Relaxed structures from a DFT study of these cases:
- tricarbonyl(trimethylenemethane)ruthenium adsorbed on a full inhibitor layer of butylphosphonic acid (bound by BuPO3H2 + OH* → PC4H10O3* + H2O; 3.3 per nm²) on amorphous HfO2 with 6.7 OH per nm²
- the reaction [C4H11O3P]* + Ru(tmm)(CO)3 → [C4H11O3P]Ru(tmm)(CO)2* + CO (Ru(tmm)(CO)3 = tricarbonyl(trimethylenemethane)ruthenium) at a full inhibitor layer of butylphosphonic acid (bound by BuPO3H2 + OH* → PC4H10O3* + H2O; 3.3 per nm²) on amorphous HfO2 with 6.7 OH per nm²
- the reaction O-H* + Ru(tmm)(CO)3 → O-Ru(CO)3(tmm·H)* (Ru(tmm)(CO)3 = tricarbonyl(trimethylenemethane)ruthenium) at a full inhibitor layer of butylphosphonic acid (bound by BuPO3H2 + OH* → PC4H10O3* + H2O; 3.3 per nm²) on amorphous HfO2 with 6.7 OH per nm²
- the reaction Ru(tmm)(CO)3 → Ru(tmm)(CO)2* + CO (Ru(tmm)(CO)3 = tricarbonyl(trimethylenemethane)ruthenium) at a full inhibitor layer of butylphosphonic acid (bound by BuPO3H2 + OH* → PC4H10O3* + H2O; 3.3 per nm²) on amorphous HfO2 with 6.7 OH per nm²
- tricarbonyl(trimethylenemethane)ruthenium adsorbed on a full inhibitor layer of butylphosphonic acid (bound by BuPO3H2 + OH* → PC4H10O3* + H2O; 3.3 per nm²), less one molecule per cell, on amorphous HfO2 with 6.7 OH per nm²
- the reaction O-H* + Ru(tmm)(CO)3 → O-Ru(CO)3(tmm·H)* (Ru(tmm)(CO)3 = tricarbonyl(trimethylenemethane)ruthenium) at a full inhibitor layer of butylphosphonic acid (bound by BuPO3H2 + OH* → PC4H10O3* + H2O; 3.3 per nm²), less one molecule per cell, on amorphous HfO2 with 6.7 OH per nm²
- the reaction [C4H10O3P]* + Ru(tmm)(CO)3 → [C4H10O3P]Ru(tmm)(CO)2* + CO (Ru(tmm)(CO)3 = tricarbonyl(trimethylenemethane)ruthenium) at a full inhibitor layer of butylphosphonic acid (bound by BuPO3H2 + OH* → PC4H10O3* + H2O; 3.3 per nm²), less one molecule per cell, on amorphous HfO2 with 6.7 OH per nm²
- the reaction Ru(tmm)(CO)3 → Ru(tmm)(CO)2* + CO (Ru(tmm)(CO)3 = tricarbonyl(trimethylenemethane)ruthenium) at a full inhibitor layer of butylphosphonic acid (bound by BuPO3H2 + OH* → PC4H10O3* + H2O; 3.3 per nm²), less one molecule per cell, on amorphous HfO2 with 6.7 OH per nm²

They can include metastable forms and reference structures, such as a clean host or a free molecule. Learned potentials proposed many of the starting structures, and made any amorphous part.

A slab (C22H56Hf28O73P4Ru), relaxed in r2SCAN+rVV10 with the first 49 atoms held:
184
Lattice="11.0452 0 0 -0.3012 10.8186 0 0 0 32.5" pbc="T T F"
H 3.936 6.808 6
O 4.147 7.473 6.655
H 0.503 1.544 7.021
H 2.618 3.776 7.005
O 1.034 0.885 7.479
O 1.971 3.436 7.627
H 6.892 8.544 7.691
O 1.544 9.102 7.869
O 9.528 8.735 8.066
Hf 3.057 7.979 8.209
H 4.377 10.627 8.22
O 2.018 6.307 8.3
O 4.565 9.685 8.312
O 6.901 8.257 8.61
Hf -0.088 9.996 8.559
O 10.165 4.413 8.75
Hf 2.333 1.742 8.914
O 4.261 1.958 8.916
Hf 1.026 4.792 8.981
H 6.879 6.044 8.958
O 9.872 0.572 9.287
O 6.962 5.309 9.578
O 7.571 2.533 9.751
Hf 8.725 8.243 9.782
O 1.72 0.124 9.932
Hf 5.617 9.168 10.042
O 1.548 3.061 10.13
Hf 8.717 4.309 10.109
O 3.958 7.954 10.117
Hf 5.618 2.347 10.356
O 9.403 6.454 10.389
O 10.53 9.066 10.431
O 5.564 0.263 10.567
Hf 8.797 1.012 10.78
O 7.66 9.826 10.836
O 0.983 5.385 10.872
O 5.046 4.194 10.951
O 6.887 7.56 10.973
O 9.74 2.813 11.216
Hf 6.206 5.764 11.69
O 1.466 8.172 11.661
Hf 0.733 10.249 11.7
Hf -0.152 6.857 11.828
Hf 0.517 3.438 11.92
O 7.726 4.499 11.956
O 4.279 2.079 12.061
O 6.846 1.814 12.203
Hf 3.387 7.977 12.179
O 5.192 9.052 12.168
O 9.943 0.145 12.258
O 0.973 1.452 12.282
O 4.211 6.094 12.38
O 10.349 5.03 12.647
O 2.824 10.159 12.587
Hf 5.131 0.289 12.688
Hf 7.395 8.697 12.729
Hf 4.023 4.005 12.759
O 9.406 8.088 12.761
O 2.141 3.756 13.17
O 6.763 6.871 13.401
O 6.693 10.452 13.489
Hf 7.443 3.085 13.643
O 0.451 9.874 13.689
Hf 10.813 1.056 13.933
O 0.388 6.875 13.92
O 5.6 4.028 13.998
O 8.874 1.751 14.212
O -0.008 3.116 14.177
O 3.105 8.036 14.237
O 8.203 4.842 14.503
O 4.432 0.171 14.633
Hf 10.213 5.065 14.684
Hf 10.179 8.535 14.718
O 7.958 8.735 14.821
Hf 2.224 10.109 14.769
O 1.631 1.139 14.942
H 4.773 6.918 14.952
Hf 7.96 0.123 15.122
O 3.254 5.048 15.053
O 6.591 1.79 15.157
Hf 1.86 3.296 15.243
Hf 7.439 6.65 15.321
Hf 1.934 6.807 15.37
O 9.683 10.511 15.378
O 5.345 6.502 15.614
O 9.493 6.806 15.642
O 3.753 2.685 15.825
O 0.887 5.079 15.781
O 0.975 8.618 15.787
Hf 4.922 4.453 16.083
Hf 5.07 1.145 16.353
O 9.57 3.883 16.527
H 7.659 4.325 16.641
O 6.356 10.498 16.645
H 10.12 0.772 16.728
O 6.963 5.009 16.666
O 2.903 10.582 16.854
O 0.763 2.748 16.998
H 6.37 9.633 17.082
O 9.652 1.448 17.278
O 2.659 6.992 17.256
O 7.156 7.688 17.28
O 5.738 2.878 17.384
P 10.338 2.89 17.377
H 9.512 9.022 17.718
O 4.2 5.108 17.904
H 6.883 5.327 18.103
H 5.458 2.907 18.305
O 4.801 0.623 18.418
P 3.349 6.281 18.426
P 3.115 10.8 18.379
H 2.401 2.073 18.537
H 9.585 6.722 18.524
P 7.374 7.274 18.72
H 0.594 8.144 18.748
H 0.443 9.862 18.724
C 9.62 8.86 18.796
H 1.241 0.819 18.866
H 7.998 3.521 18.941
O 6.96 5.807 19.011
C 2.258 1.141 19.09
C 10.143 3.294 19.105
H 1.113 6.06 19.137
C 9.076 7.479 19.137
H 3.508 8.646 19.106
H 10.435 4.344 19.214
H 1.956 4.524 19.208
O 4.15 7.316 19.214
C 0.034 8.972 19.195
O 2.979 9.524 19.221
H 9.03 9.64 19.291
C 2.044 5.585 19.465
H 8.504 2.001 19.646
C 8.721 3.073 19.627
H 5.507 7.814 19.557
H 10.862 2.701 19.679
O 6.479 8.151 19.686
H 9.229 7.215 20.184
H 3.687 3.114 20.362
C 2.442 1.374 20.597
H 4.581 1.647 20.702
C 0.24 9.024 20.703
H 6.393 3.969 20.882
H 1.551 1.899 20.96
C 3.673 2.196 20.966
C 8.532 3.667 21.016
H 8.77 4.736 20.985
C 2.216 5.783 20.967
H 1.299 9.078 20.952
H 2.463 0.419 21.128
H -0.256 9.897 21.135
H 2.345 6.849 21.174
H -0.166 8.141 21.203
H 3.132 5.291 21.312
H 4.123 9.415 21.326
H 0.103 5.699 21.362
C 7.117 3.478 21.539
H 6.862 2.416 21.598
H 0.932 4.18 21.617
O 8.798 0.355 21.711
H 9.249 3.209 21.706
C 7.866 10.205 21.707
C 1.025 5.263 21.763
H 4.513 7.009 21.874
Ru 6.813 8.664 21.935
C 4.802 9.667 22.132
C 3.684 2.55 22.446
C 8.214 7.512 22.4
H 4.857 10.713 22.407
H 7.006 3.907 22.537
H 2.788 3.111 22.721
H 4.554 3.155 22.707
C 5.168 7.327 22.675
O 9.035 6.821 22.83
H 3.704 1.649 23.063
C 5.117 8.683 23.113
C 1.135 5.589 23.245
H 5.491 6.563 23.37
H 1.159 6.67 23.398
H 2.051 5.174 23.673
H 0.286 5.195 23.803
C 6.228 9.054 23.961
H 6.321 10.092 24.26
H 6.592 8.332 24.682

A slab (C19H47Hf28O72P3Ru), relaxed in r2SCAN+rVV10 with the first 49 atoms held:
170
Lattice="11.0452 0 0 -0.3012 10.8186 0 0 0 30" pbc="T T F"
H 3.936 6.808 6
O 4.147 7.473 6.655
H 0.503 1.544 7.021
H 2.618 3.776 7.005
O 1.034 0.885 7.479
O 1.971 3.436 7.627
H 6.892 8.544 7.691
O 1.544 9.102 7.87
O 9.528 8.735 8.066
Hf 3.057 7.979 8.209
H 4.377 10.627 8.22
O 2.018 6.307 8.3
O 4.565 9.685 8.312
O 6.901 8.257 8.61
Hf -0.088 9.996 8.559
O 10.165 4.413 8.75
Hf 2.333 1.742 8.914
O 4.261 1.958 8.916
Hf 1.026 4.792 8.981
H 6.879 6.044 8.958
O 9.872 0.572 9.287
O 6.962 5.309 9.578
O 7.571 2.533 9.751
Hf 8.725 8.243 9.782
O 1.72 0.124 9.932
Hf 5.617 9.168 10.042
O 1.548 3.061 10.13
Hf 8.717 4.309 10.109
O 3.958 7.954 10.117
Hf 5.618 2.347 10.356
O 9.403 6.454 10.389
O 10.53 9.066 10.431
O 5.564 0.263 10.567
Hf 8.797 1.012 10.78
O 7.66 9.826 10.836
O 0.983 5.385 10.872
O 5.046 4.194 10.951
O 6.887 7.56 10.973
O 9.74 2.813 11.216
Hf 6.206 5.764 11.69
O 1.466 8.172 11.661
Hf 0.733 10.249 11.7
Hf -0.152 6.857 11.828
Hf 0.517 3.438 11.92
O 7.726 4.499 11.956
O 4.279 2.079 12.061
O 6.846 1.814 12.203
Hf 3.387 7.977 12.179
O 5.192 9.052 12.168
O 9.963 0.153 12.245
O 0.991 1.458 12.305
O 4.207 6.096 12.374
O 2.826 10.147 12.576
Hf 5.158 0.303 12.674
O 10.358 5.027 12.66
Hf 7.393 8.699 12.738
Hf 4.015 4.007 12.759
O 9.403 8.086 12.769
O 2.132 3.755 13.183
O 6.765 6.862 13.397
O 6.696 10.456 13.503
Hf 7.451 3.09 13.642
O 0.455 9.869 13.685
Hf 10.826 1.054 13.945
O 0.382 6.874 13.939
O 5.615 4.064 13.967
O 8.877 1.746 14.19
O -0.009 3.114 14.225
O 3.1 8.033 14.236
O 8.21 4.833 14.524
O 4.418 0.254 14.573
Hf 10.218 5.081 14.702
Hf 10.175 8.539 14.729
Hf 2.255 10.086 14.717
O 7.938 8.738 14.836
H 4.748 6.949 14.928
O 1.632 1.111 15.018
O 3.26 5.068 15.038
Hf 7.953 0.156 15.138
O 6.588 1.812 15.143
Hf 1.866 3.313 15.259
Hf 7.427 6.636 15.309
O 9.674 10.503 15.342
Hf 1.937 6.812 15.402
O 5.316 6.553 15.606
O 9.468 6.82 15.668
O 3.77 2.707 15.769
O 0.896 5.087 15.79
O 0.97 8.62 15.795
Hf 4.962 4.467 16.053
Hf 5.024 1.165 16.325
O 9.6 3.974 16.605
H 10.172 0.782 16.683
O 6.895 5.144 16.714
O 3.217 10.199 16.707
O 6.35 10.584 16.718
H 7.562 4.454 16.852
H 6.367 9.662 17.033
O 9.638 1.494 17.107
O 0.782 2.789 17.068
O 5.782 2.87 17.345
O 2.614 6.968 17.327
O 6.916 7.854 17.266
P 10.34 2.911 17.378
H 6.053 7.534 17.676
O 4.116 5.006 17.846
H 1.414 0.977 18.03
H 7.551 7.776 17.994
O 9.585 9.472 18.081
H 0.822 10.057 18.091
H 5.403 2.947 18.228
P 3.064 10.532 18.22
P 3.602 6.368 18.334
O 4.298 0.919 18.36
C 1.662 0.061 18.573
O 4.748 7.339 18.626
H 8.6 6.067 18.748
H 4.089 8.598 18.899
H 8.196 1.988 19.015
C 10.05 3.098 19.136
H 7.981 3.716 19.095
C 9.24 9.063 19.095
O 3.44 9.374 19.16
H 10.401 4.086 19.449
C 8.575 2.892 19.5
H 10.677 2.358 19.642
H 1.865 5.397 19.601
H 7.009 6.052 19.669
C 8.072 6.27 19.676
C 2.708 6.05 19.855
H 10.709 6.49 19.9
C 1.309 0.175 20.055
H 0.226 0.33 20.136
H 1.922 2.235 20.209
H 2.297 7.005 20.199
H 3.974 4.455 20.549
H 1.217 10.044 20.559
Ru 8.594 8.224 20.675
C 6.879 9.092 20.71
H 3.108 1.095 20.799
C 2.034 1.305 20.782
H 6.344 1.948 20.819
C 10.16 6.629 20.824
O 5.874 9.626 20.8
C 3.584 5.407 20.927
C 8.808 6.169 20.898
C 8.342 2.783 21.002
H 6.382 3.7 21.027
H 4.452 6.049 21.116
C 6.856 2.764 21.338
H 8.825 1.872 21.376
H 8.829 3.618 21.517
H 10.753 6.674 21.729
H 1.963 4.535 22.032
C 9.363 9.387 21.984
H 7.032 6.326 22.13
C 8.092 6.545 22.076
C 1.515 1.491 22.2
H 0.457 1.77 22.2
C 2.839 5.163 22.233
H 6.683 2.644 22.409
H 2.455 6.116 22.614
H 2.066 2.265 22.734
H 1.604 0.565 22.772
O 9.832 10.039 22.797
H 4.115 3.551 22.916
H 8.623 6.588 23.019
C 3.723 4.503 23.281
H 4.58 5.138 23.523
H 3.18 4.31 24.208

A slab (C19H47Hf28O72P3Ru), relaxed in r2SCAN+rVV10 with the first 49 atoms held:
170
Lattice="11.0452 0 0 -0.3012 10.8186 0 0 0 30" pbc="T T F"
H 3.936 6.808 6
O 4.147 7.473 6.655
H 0.503 1.544 7.021
H 2.618 3.776 7.005
O 1.034 0.885 7.479
O 1.971 3.436 7.627
H 6.892 8.544 7.691
O 1.544 9.102 7.87
O 9.528 8.735 8.066
Hf 3.057 7.979 8.209
H 4.377 10.627 8.22
O 2.018 6.307 8.3
O 4.565 9.685 8.312
O 6.901 8.257 8.61
Hf -0.088 9.996 8.559
O 10.165 4.413 8.75
Hf 2.333 1.742 8.914
O 4.261 1.958 8.916
Hf 1.026 4.792 8.981
H 6.879 6.044 8.958
O 9.872 0.572 9.287
O 6.962 5.309 9.578
O 7.571 2.533 9.751
Hf 8.725 8.243 9.782
O 1.72 0.124 9.932
Hf 5.617 9.168 10.042
O 1.548 3.061 10.13
Hf 8.717 4.309 10.109
O 3.958 7.954 10.117
Hf 5.618 2.347 10.356
O 9.403 6.454 10.389
O 10.53 9.066 10.431
O 5.564 0.263 10.567
Hf 8.797 1.012 10.78
O 7.66 9.826 10.836
O 0.983 5.385 10.872
O 5.046 4.194 10.951
O 6.887 7.56 10.973
O 9.74 2.813 11.216
Hf 6.206 5.764 11.69
O 1.466 8.172 11.661
Hf 0.733 10.249 11.7
Hf -0.152 6.857 11.828
Hf 0.517 3.438 11.92
O 7.726 4.499 11.956
O 4.279 2.079 12.061
O 6.846 1.814 12.203
Hf 3.387 7.977 12.179
O 5.192 9.052 12.168
O 9.932 0.159 12.276
O 0.977 1.448 12.305
O 4.209 6.099 12.368
O 2.813 10.146 12.572
Hf 5.158 0.304 12.667
O 10.358 5.029 12.655
Hf 7.4 8.699 12.733
Hf 4.022 4.01 12.757
O 9.405 8.087 12.771
O 2.139 3.769 13.163
O 6.769 6.868 13.395
O 6.693 10.455 13.492
Hf 7.451 3.09 13.645
O 0.431 9.876 13.694
O 0.383 6.881 13.942
Hf 10.82 1.051 13.967
O 5.632 4.089 13.954
O 8.876 1.751 14.241
O 0.01 3.113 14.19
O 3.095 8.037 14.235
O 8.221 4.836 14.511
O 4.41 0.249 14.559
Hf 10.227 5.077 14.693
Hf 10.17 8.553 14.739
Hf 2.252 10.081 14.711
O 7.948 8.75 14.831
H 4.763 6.985 14.949
O 1.648 1.111 15.003
O 3.262 5.097 15.024
Hf 7.932 0.143 15.133
O 6.571 1.807 15.132
Hf 1.875 3.316 15.236
Hf 7.44 6.624 15.302
Hf 1.938 6.817 15.407
O 9.656 10.54 15.437
O 5.332 6.574 15.617
O 3.794 2.729 15.677
O 9.475 6.82 15.661
O 0.903 5.087 15.789
O 0.963 8.627 15.797
Hf 4.959 4.485 16.037
Hf 4.985 1.179 16.3
O 9.649 3.862 16.488
O 6.895 5.12 16.686
O 3.25 10.148 16.683
O 6.325 10.6 16.723
H 7.537 4.411 16.835
H 10.113 0.881 16.935
O 0.865 2.774 17.054
H 6.32 9.689 17.063
O 5.751 2.872 17.336
O 2.627 7.01 17.334
O 7.027 7.807 17.277
P 10.451 2.998 17.435
O 9.763 1.553 17.565
H 6.202 7.479 17.742
O 4.097 5.016 17.817
H 7.747 7.772 17.922
H 0.894 9.739 18.033
H 1.268 0.677 18.216
H 5.363 2.965 18.214
P 3.083 10.485 18.195
O 4.102 1.02 18.282
P 3.612 6.38 18.33
O 4.785 7.328 18.606
C 1.349 10.55 18.615
H 8.575 4.894 18.679
H 4.249 8.55 18.847
H 7.484 0.649 19.016
C 10.314 3.702 19.075
H -0.058 4.566 19.067
O 3.758 9.472 19.13
H 8.199 3.305 19.314
C 8.892 4.148 19.414
O 8.981 8.216 19.425
H 1.781 5.59 19.584
H 10.707 2.992 19.809
H 5.873 0.603 19.899
C 2.732 6.057 19.857
C 6.954 0.626 19.961
C 1.058 10.39 20.107
H 9.554 1.02 20.236
C 8.415 8.861 20.195
H -0.026 10.328 20.246
H 3.784 4.232 20.288
H 6.971 5.885 20.344
H 2.502 7.023 20.32
H 1.468 9.434 20.449
H 1.469 1.647 20.672
H 2.989 0.794 20.813
C 8.767 4.751 20.807
C 3.519 5.159 20.809
H 9.443 5.61 20.888
C 1.911 0.691 20.982
C 7.584 1.185 21.112
H 6.663 4.317 21.082
C 7.335 5.18 21.099
H 4.459 5.649 21.076
C 9.003 1 21.168
Ru 7.492 9.956 21.434
H 9.098 4.023 21.556
C 5.919 8.86 21.613
H 1.804 4.328 21.806
O 4.972 8.239 21.764
H 9.539 1.313 22.056
C 2.749 4.813 22.078
H 7.242 5.656 22.077
H 5.813 0.989 22.348
C 6.896 0.988 22.349
C 1.644 0.435 22.459
H 3.812 2.971 22.482
H 0.578 0.284 22.644
H 2.482 5.735 22.606
H 1.861 10.351 22.792
C 3.554 3.902 22.994
C 8.387 9.312 22.999
H 1.981 1.265 23.082
H 7.376 1.295 23.271
H 4.489 4.381 23.295
H 3.003 3.646 23.9
O 8.939 8.959 23.937

A slab (C19H47Hf28O72P3Ru), relaxed in r2SCAN+rVV10 with the first 49 atoms held:
170
Lattice="11.0452 0 0 -0.3012 10.8186 0 0 0 30" pbc="T T F"
H 3.936 6.808 6
O 4.147 7.473 6.655
H 0.503 1.544 7.021
H 2.618 3.776 7.005
O 1.034 0.885 7.479
O 1.971 3.436 7.627
H 6.892 8.544 7.691
O 1.544 9.102 7.87
O 9.528 8.735 8.066
Hf 3.057 7.979 8.209
H 4.377 10.627 8.22
O 2.018 6.307 8.3
O 4.565 9.685 8.312
O 6.901 8.257 8.61
Hf -0.088 9.996 8.559
O 10.165 4.413 8.75
Hf 2.333 1.742 8.914
O 4.261 1.958 8.916
Hf 1.026 4.792 8.981
H 6.879 6.044 8.958
O 9.872 0.572 9.287
O 6.962 5.309 9.578
O 7.571 2.533 9.751
Hf 8.725 8.243 9.782
O 1.72 0.124 9.932
Hf 5.617 9.168 10.042
O 1.548 3.061 10.13
Hf 8.717 4.309 10.109
O 3.958 7.954 10.117
Hf 5.618 2.347 10.356
O 9.403 6.454 10.389
O 10.53 9.066 10.431
O 5.564 0.263 10.567
Hf 8.797 1.012 10.78
O 7.66 9.826 10.836
O 0.983 5.385 10.872
O 5.046 4.194 10.951
O 6.887 7.56 10.973
O 9.74 2.813 11.216
Hf 6.206 5.764 11.69
O 1.466 8.172 11.661
Hf 0.733 10.249 11.7
Hf -0.152 6.857 11.828
Hf 0.517 3.438 11.92
O 7.726 4.499 11.956
O 4.279 2.079 12.061
O 6.846 1.814 12.203
Hf 3.387 7.977 12.179
O 5.192 9.052 12.168
O 9.935 0.159 12.273
O 0.978 1.45 12.304
O 4.207 6.097 12.368
O 2.814 10.145 12.569
Hf 5.157 0.303 12.667
O 10.356 5.03 12.653
Hf 7.398 8.699 12.734
Hf 4.023 4.007 12.756
O 9.404 8.087 12.772
O 2.138 3.78 13.168
O 6.765 6.867 13.396
O 6.694 10.455 13.492
Hf 7.448 3.085 13.649
O 0.433 9.878 13.695
O 0.385 6.88 13.938
Hf 10.819 1.051 13.965
O 5.629 4.097 13.959
O 8.877 1.752 14.24
O 0.008 3.113 14.188
O 3.095 8.037 14.237
O 8.218 4.835 14.512
O 4.41 0.252 14.553
Hf 10.224 5.073 14.692
Hf 10.169 8.557 14.738
Hf 2.254 10.086 14.718
O 7.944 8.746 14.834
O 1.645 1.117 15.002
O 3.261 5.109 15.044
H 4.764 7.008 14.982
Hf 7.928 0.147 15.135
O 6.57 1.809 15.129
Hf 1.872 3.315 15.237
Hf 7.444 6.622 15.299
Hf 1.927 6.819 15.399
O 9.653 10.538 15.432
O 5.338 6.588 15.641
O 3.792 2.736 15.67
O 9.477 6.819 15.657
O 0.898 5.087 15.786
O 0.959 8.624 15.798
Hf 4.96 4.485 16.032
Hf 4.971 1.174 16.306
O 9.643 3.866 16.494
O 6.895 5.124 16.69
O 3.241 10.171 16.67
O 6.324 10.61 16.725
H 7.534 4.412 16.839
H 10.115 0.872 16.932
O 0.857 2.777 17.053
H 6.308 9.711 17.089
O 5.744 2.877 17.33
O 7.073 7.803 17.3
P 10.441 2.992 17.433
O 2.593 6.989 17.352
O 9.751 1.548 17.548
O 4.104 5.013 17.839
H 6.268 7.45 17.756
H 7.795 7.777 17.943
H 1.3 0.703 18.084
H 0.878 9.759 18.092
H 5.364 2.957 18.212
P 3.092 10.472 18.206
O 4.123 1.013 18.272
P 3.554 6.344 18.343
O 4.747 7.309 18.635
C 1.352 10.616 18.586
H 8.553 4.852 18.692
H 4.334 8.32 18.829
H 7.502 0.679 19.095
C 10.302 3.672 19.083
H -0.072 4.538 19.09
O 3.733 9.443 19.104
H 8.19 3.265 19.339
C 8.879 4.112 19.429
O 8.938 8.303 19.54
H 1.762 5.537 19.644
H 5.811 0.555 19.806
H 10.695 2.951 19.806
C 2.708 6.031 19.885
C 6.877 0.624 19.979
C 1.039 10.639 20.082
H -0.048 10.691 20.207
H 2.469 7.004 20.327
C 8.343 8.923 20.309
H 1.738 1.922 20.35
H 3.776 4.222 20.355
H 6.951 5.83 20.354
H 9.422 1.129 20.532
H 1.357 9.692 20.531
H 3.08 0.886 20.773
C 1.989 0.973 20.841
C 8.761 4.724 20.818
C 3.546 5.178 20.837
H 9.429 5.591 20.886
H 4.502 5.676 21.018
H 6.663 4.274 21.124
C 7.328 5.143 21.118
C 7.361 1.194 21.193
C 8.772 1.067 21.397
Ru 7.321 9.97 21.513
H 9.106 4.006 21.57
C 5.778 8.828 21.6
O 4.844 8.182 21.728
H 1.918 4.377 21.995
H 7.241 5.637 22.089
H 5.485 0.896 22.237
C 2.857 4.916 22.17
C 1.564 1 22.302
H 9.195 1.382 22.343
C 6.561 0.947 22.352
H 0.48 1.098 22.391
H 2.585 5.871 22.633
H 4.047 3.171 22.656
H 1.85 0.073 22.807
H 2.02 1.83 22.844
C 3.75 4.12 23.112
C 8.123 9.339 23.133
H 6.927 1.262 23.322
H 4.664 4.674 23.337
H 3.25 3.898 24.056
O 8.624 8.993 24.102

A slab (C12H41Hf28O69P3), relaxed in r2SCAN+rVV10 with the first 49 atoms held:
153
Lattice="11.0452 0 0 -0.3012 10.8186 0 0 0 32.5" pbc="T T F"
H 3.936 6.808 6
O 4.147 7.473 6.655
H 0.503 1.544 7.021
H 2.618 3.776 7.005
O 1.034 0.885 7.479
O 1.971 3.436 7.627
H 6.892 8.544 7.691
O 1.544 9.102 7.869
O 9.528 8.735 8.066
Hf 3.057 7.979 8.209
H 4.377 10.627 8.22
O 2.018 6.307 8.3
O 4.565 9.685 8.312
O 6.901 8.257 8.61
Hf -0.088 9.996 8.559
O 10.165 4.413 8.75
Hf 2.333 1.742 8.914
O 4.261 1.958 8.916
Hf 1.026 4.792 8.981
H 6.879 6.044 8.958
O 9.872 0.572 9.287
O 6.962 5.309 9.578
O 7.571 2.533 9.751
Hf 8.725 8.243 9.782
O 1.72 0.124 9.932
Hf 5.617 9.168 10.042
O 1.548 3.061 10.13
Hf 8.717 4.309 10.109
O 3.958 7.954 10.117
Hf 5.618 2.347 10.356
O 9.403 6.454 10.389
O 10.53 9.066 10.431
O 5.564 0.263 10.567
Hf 8.797 1.012 10.78
O 7.66 9.826 10.836
O 0.983 5.385 10.872
O 5.046 4.194 10.951
O 6.887 7.56 10.973
O 9.74 2.813 11.216
Hf 6.206 5.764 11.69
O 1.466 8.172 11.661
Hf 0.733 10.249 11.7
Hf -0.152 6.857 11.828
Hf 0.517 3.438 11.92
O 7.726 4.499 11.956
O 4.279 2.079 12.061
O 6.846 1.814 12.203
Hf 3.387 7.977 12.179
O 5.192 9.052 12.168
O 9.94 0.157 12.267
O 0.979 1.45 12.305
O 4.207 6.097 12.368
O 2.817 10.147 12.573
Hf 5.157 0.305 12.671
O 10.359 5.027 12.655
Hf 7.394 8.699 12.736
Hf 4.021 4.011 12.761
O 9.401 8.087 12.768
O 2.137 3.76 13.172
O 6.765 6.865 13.397
O 6.692 10.456 13.5
Hf 7.449 3.088 13.646
O 0.438 9.875 13.69
O 0.38 6.88 13.935
Hf 10.82 1.051 13.958
O 5.626 4.076 13.964
O 8.876 1.747 14.232
O 0.001 3.112 14.202
O 3.1 8.039 14.233
O 8.218 4.837 14.508
O 4.41 0.255 14.566
Hf 10.225 5.078 14.696
Hf 10.172 8.546 14.73
Hf 2.253 10.083 14.712
O 7.941 8.743 14.836
O 1.639 1.11 15.012
O 3.268 5.085 15.024
H 4.762 6.983 14.961
Hf 7.936 0.145 15.14
O 6.575 1.806 15.141
Hf 1.872 3.314 15.245
Hf 7.437 6.622 15.303
Hf 1.941 6.814 15.395
O 9.664 10.522 15.412
O 5.334 6.572 15.627
O 3.78 2.72 15.723
O 9.473 6.82 15.662
O 0.905 5.088 15.782
O 0.962 8.622 15.791
Hf 4.958 4.479 16.053
Hf 4.998 1.17 16.318
O 9.631 3.912 16.526
O 6.902 5.117 16.688
O 3.237 10.16 16.692
O 6.327 10.588 16.722
H 10.126 0.829 16.77
H 7.556 4.415 16.822
O 0.827 2.788 17.059
H 6.333 9.682 17.072
O 5.755 2.87 17.345
O 2.647 7.007 17.3
O 7.017 7.803 17.318
O 9.705 1.505 17.354
P 10.395 2.949 17.404
O 4.116 5.028 17.839
H 6.167 7.498 17.767
H 1.33 0.828 17.924
H 7.714 7.714 17.977
H 0.818 9.897 18.018
H 5.37 2.956 18.225
P 3.037 10.514 18.196
O 4.181 0.969 18.319
P 3.614 6.398 18.325
C 1.301 10.757 18.498
O 4.768 7.358 18.621
H 8.309 4.469 18.844
H 4.128 8.61 18.894
C 10.167 3.421 19.115
H 8.108 2.763 19.171
O 3.513 9.419 19.168
H 10.746 4.336 19.275
C 8.693 3.645 19.453
H 1.807 5.49 19.516
H 10.605 2.641 19.745
C 2.669 6.096 19.816
C 1.184 0.071 19.961
H 0.098 0.221 19.984
H 1.785 2.135 20.133
H 2.286 7.062 20.161
H 3.878 4.459 20.515
H 1.076 9.947 20.484
H 6.615 5.06 20.567
C 1.865 1.209 20.715
H 2.938 1.003 20.797
C 8.452 3.967 20.922
C 3.467 5.394 20.911
H 6.371 3.363 20.971
C 6.98 4.243 21.195
H 9.055 4.838 21.205
H 4.324 6.015 21.192
H 8.803 3.136 21.544
H 1.777 4.464 21.855
H 0.207 1.667 22.038
C 1.265 1.397 22.101
C 2.63 5.088 22.146
H 6.801 4.514 22.237
H 2.207 6.02 22.539
H 1.331 0.473 22.681
H 1.775 2.178 22.664
H 3.87 3.458 22.854
C 3.439 4.39 23.229
H 4.266 5.02 23.564
H 2.828 4.15 24.101
